Triclinic Cd2SnSeS3 from first principles

This crystal was derived from Cd2SnSe4 (I-4; itself a constructed crystal) by replacing 75% of the Se by S in an ordered pattern.

How was it computed?
We optimised the atoms and lattice with plane-wave HSE06 in VASP. For comparison we relaxed it with r2SCAN (VASP) and the machine-learned potential PET-OMAD-S.

Computing times, on virtual CPUs of a shared Intel Xeon server
Method | k-points | One run
HSE06 (VASP) | 3×3×3 | 5.7 min on 8 CPUs
r2SCAN (VASP) | 7×7×7 | 3.3 min on 8 CPUs
mBJ (VASP) | 7×7×7 | 4 min on 4 CPUs
SOGGA11-X (VASP) | 3×3×3 | 5.5 min on 8 CPUs
PET-OMAD-S | n/a | under 1 s on 1 CPU
One run is the wall time to compute the 7-atom cell from scratch, at fixed geometry with those k-points, plus any analysis of its bands, orbitals and charges, which differs between methods. Semilocal runs correct the energies, forces and stresses of HSE06 (VASP) and SOGGA11-X (VASP) for a coarse k-mesh, and a single run's time leaves them out.

The formation energy's elemental references include the S8 molecule. The HSE06 k-mesh is coarse, which can put its gap about 0.05 eV off.

Where are the atoms?
The crystal is triclinic (P1). Its primitive cell in POSCAR format:
Cd2SnSeS3
1.0
-2.8898 2.8441 5.8528
2.8039 -2.7968 5.7859
2.9181 2.8252 -5.8291
S Se Cd Sn
3 1 2 1
Direct
0.4023 0.8826 0.029
0.122 0.152 0.5199
0.8468 0.3803 0.9709
0.6323 0.5754 0.479
0.0033 0.0054 0.003
0.2449 0.7543 0.5019
0.4984 0.5 0.9963

What is known of its stability?
At 0 K, PET-OMAD-S finds no imaginary vibration in a supercell of 56 atoms.

What does the calculation predict?
Band gap (eV): HSE06 gives 2.18, r2SCAN gives 1.59
Formation energy (eV/atom): HSE06 gives −0.580, r2SCAN gives −0.628, PET-OMAD-S gives −0.492
Volume per atom (Å³): HSE06 gives 26.97, r2SCAN gives 26.61, PET-OMAD-S gives 25.52
Bulk modulus (GPa): PET-OMAD-S gives 29

In HSE06 the gap is direct; the valence edge is mainly S p and Se p; the conduction edge is mainly S s, Cd s and Sn s. SOGGA11-X typically makes a semiconductor's gap 1.6 eV too wide. The hybrid SOGGA11-X in the program VASP disagrees on the band gap, giving 3.85 eV. Local-orbital LDA in the program GPAW disagrees on the band gap, giving 1.01 eV.